Relaxed structures from a DFT study of these cases:
- an O vacancy with added 2 H near the interface of amorphous HfO2 on amorphous In3GaZn2O8
- an O vacancy near the interface of amorphous HfO2 on amorphous In3GaZn2O8

They can include metastable forms and reference structures, such as a clean host or a free molecule. Learned potentials proposed many of the starting structures, and made any amorphous part.

A periodic cell (Ga10H2Hf40In30O159Zn20, charge +1, net moment 1 μB), relaxed in HSE06:
261
Lattice="11 0 0 0 11 0 0 0 26.6804" pbc="T T T"
In 1.703 9.241 0.241
O 4.325 5.798 0.331
O 5.017 0.057 0.523
O 3.47 8.31 0.715
Ga 0.816 4.084 0.75
O 10.488 5.39 0.913
In 9.638 1.831 0.955
Zn 5.04 1.914 1.101
O 0.419 7.77 1.099
O 7.035 5.335 1.423
Zn 6.9 7.418 1.425
O 7.403 9.669 1.449
O 8.859 7.359 1.567
In 9.584 9.402 1.777
In 1.899 0.942 1.899
O 0.607 2.599 1.924
In 4.829 9.548 1.946
O 0.677 10.218 1.859
O 1.931 5.097 1.951
In 3.649 6.578 2.107
Zn 7.196 0.462 2.186
O 3.547 2.163 2.424
Zn 5.923 4.166 2.42
In 8.894 5.255 2.361
Ga 0.715 6.474 2.408
O 9.207 0.409 2.461
O 6.433 2.322 2.489
O 9.173 3.198 2.789
O 5.37 7.664 2.755
O 3.085 10.437 2.951
Zn 3.007 3.875 3.154
O 2.09 7.386 3.291
O 4.593 5.071 3.429
O 5.743 10.767 3.487
O 10.495 5.953 3.664
In 1.469 9.284 3.661
Zn 4.194 0.861 3.851
O 10.229 9.089 3.874
Zn 7.729 2.445 3.96
In 0.015 3.306 4.019
O 0.613 1.218 4.321
O 7.892 5.613 4.265
In 9.858 0.101 4.503
In 5.759 6.58 4.651
In 9.205 7.382 4.654
O 1.942 3.875 4.765
O 7.948 0.695 4.938
O 7.25 8.102 4.861
H 3.015 2.468 5.249
In 6.57 9.952 5.222
O 3.327 1.557 5.436
O 3.778 6.923 5.631
O 7.06 3.101 5.707
O 9.824 3.675 5.67
O 1.782 9.479 5.755
Ga 8.094 4.648 5.882
O 4.602 9.762 6.146
In 1.478 0.825 6.208
In 2.591 5.264 6.181
O 6.307 5.527 6.367
Ga 3.273 8.48 6.434
O 10.52 10.949 6.545
O 9.893 7.809 6.562
In 7.57 1.407 6.948
Zn 5.486 3.589 6.86
Zn 0.228 9.102 6.99
O 7.285 10.345 7.138
Ga 4.42 0.095 7.394
O 5.483 1.577 7.38
O 3.827 4.285 7.478
O 8.779 5.214 7.549
O 1.02 5.425 7.479
H 2.796 0.248 7.65
In 10.6 3.879 7.653
O 0.892 2.053 7.901
Ga 9.135 6.966 7.968
O 9.028 2.271 8.124
Zn 6.307 6.076 8.163
O 2.743 8.114 8.169
In 10.276 0.533 8.583
O 6.292 4.004 8.836
O 7.535 7.536 8.756
O 0.545 9.773 8.844
Zn 1.478 6.663 8.936
In 7.036 9.709 9.049
O 4.77 10.396 9.104
O 10.434 7.011 9.305
Zn 5.447 1.421 9.475
Zn 1.993 2.025 9.473
In 4.274 4.456 9.521
In 2.6 9.643 9.635
O 7.217 0.9 9.667
In 8.07 3.474 9.688
O 9.087 9.979 9.712
O 10.11 4.215 9.802
O 5.259 6.391 9.838
O 3.922 2.436 9.876
O 2.639 5.639 10.25
Ga 10.519 8.791 10.251
O 10.415 1.178 10.537
O 2.288 0.422 10.655
O 1.367 8.049 10.721
Ga 9.828 5.902 10.789
In 7.02 7.065 10.943
O 6.516 9.091 11.007
O 8.036 5.265 11.139
In 8.51 0.547 11.237
O 1.615 2.927 11.229
In 3.792 7.126 11.189
O 9.146 7.659 11.336
O 3.634 9.134 11.517
In 10.559 3.005 11.618
O 8.431 2.679 11.665
Ga 5.195 10.062 11.795
Zn 0.761 0.371 11.858
In 3.55 1.895 11.921
O 4.033 4.043 12.107
In 2.023 4.762 12.115
O 10.813 9.665 12.093
O 5.401 0.86 12.191
O 10.875 5.212 12.179
O 5.454 6.733 12.552
In 1.308 8.291 12.81
Zn 8.03 4.184 12.879
O 7.998 10.646 12.995
O 2.633 6.584 13.133
In 9.137 8.784 13.104
O 10.796 1.504 13.168
Ga 4.983 5.07 13.265
O 2.584 0.952 13.519
O 5.227 9.826 13.718
O 6.39 4.056 13.79
O 10.697 7.456 13.862
O 1.238 3.908 13.951
O 7.751 7.734 14.119
Zn 5.891 7.975 14.053
Hf 6.391 0.421 14.277
O 9.204 4.521 14.393
Hf 10.959 5.54 14.378
Zn 3.352 10.364 14.374
O 2.255 8.742 14.638
Hf 1.199 2.013 14.693
Zn 9.824 0.709 14.751
O 4.332 5.3 14.997
O 5.202 1.909 15.091
O 8.1 0.429 15.395
Hf 3.132 6.987 15.363
O 0.522 10.925 15.388
Zn 8.299 6.723 15.604
O 10.473 2.417 15.686
O 4.89 7.969 15.701
Hf 5.826 3.894 15.777
O 1.482 5.894 15.804
O 2.474 2.365 16.225
O 9.998 5.923 16.235
O 5.882 10.765 16.194
O 3.129 10.705 16.305
O 7.483 2.783 16.369
Hf 9.255 3.839 16.441
O 6.953 5.444 16.383
Hf 1.374 9.72 16.714
Hf 4.345 1.21 16.868
O 7.642 7.936 17.077
O 2.464 7.821 17.239
Hf 5.815 8.931 17.233
Hf 7.792 0.912 17.34
O 4.674 3.38 17.336
O 10.791 8.279 17.383
O 0.14 4.115 17.591
Hf 0.647 6.402 17.641
O 9.478 10.689 17.674
Hf 2.016 3.314 17.908
O 9.242 2.088 18.239
O 8.638 4.657 18.204
O 5.951 1.271 18.332
Hf 7.089 6.019 18.359
Hf 9.047 8.811 18.359
O 5.317 7.396 18.451
O 4.504 9.904 18.535
O 7.227 10.03 18.53
O 1.29 10.674 18.482
O 3.364 1.89 18.68
O 2.184 5.182 18.698
O 0.898 2.14 19.119
Hf 10.489 0.575 19.241
O 5.979 4.809 19.322
Hf 10.057 3.691 19.439
Hf 3.645 8.161 19.445
Hf 5.244 3 19.463
O 10.695 5.89 19.496
O 8.354 7.191 19.502
O 1.533 7.738 19.759
O 10.024 9.499 20.001
Hf 5.897 10.711 20.047
Hf 2.5 0.693 20.107
O 6.827 2.446 20.519
Hf 1.54 5.793 20.636
O 4.516 1.047 20.73
O 9.835 1.957 20.699
O 8.709 4.511 20.717
O 3.639 6.553 20.66
O 2.723 9.735 20.758
O 5.068 9.034 20.917
O 0.638 0.2 21.004
O 0.486 4.008 21.027
Hf 9.309 6.346 21.147
O 4.302 3.697 21.158
Hf 0.715 9.086 21.201
O 7.328 10.642 21.383
O 2.299 1.943 21.721
O 0.116 6.991 21.873
Hf 7.494 3.498 22.006
Hf 0.316 2.16 22.087
O 8.053 7.61 22.098
Hf 4.394 5.499 22.249
O 6.412 5.215 22.391
O 2.256 5.643 22.534
Hf 3.9 9.155 22.622
Hf 4.155 2.164 22.666
Hf 8.22 9.525 22.662
O 1.967 8.569 22.825
O 10.232 9.411 22.792
O 4.207 0.053 23.122
O 8.858 5.355 23.066
O 6.195 2.369 23.261
O 8.897 2.619 23.279
O 4.797 7.383 23.274
O 4.033 4.057 23.645
O 0.597 0.692 23.714
O 0.424 3.264 23.816
Hf 7.267 6.587 23.8
Hf 1.346 6.871 23.825
O 8.616 10.914 24.246
O 7.289 8.645 24.254
O 3.208 1.84 24.563
Hf 9.712 4.223 24.557
Hf 7.535 1.704 24.675
Hf 10.515 10.261 24.686
O 3.748 9.217 24.846
O 6.138 0.195 24.938
O 10.935 5.915 24.908
O 5.755 5.814 25
O 2.81 6.318 25.038
O 0.586 8.514 25.226
Hf 4.126 0.135 25.267
Hf 1.167 1.915 25.256
O 8.033 3.509 25.483
O 8.422 6.236 25.469
Hf 3.841 4.357 25.613
Hf 4.493 7.403 25.589
Hf 7.302 9.887 26.055
O 10.839 0.589 26.181
O 10.593 3.129 26.208
O 9.301 9.152 26.206
O 2.159 3.52 26.289
Zn 6.765 4.701 26.305
O 5.265 3.215 26.401
Hf 10.025 7.111 26.365
O 2.365 0.3 26.487
O 6.048 8.308 26.534
O 7.942 0.967 26.636
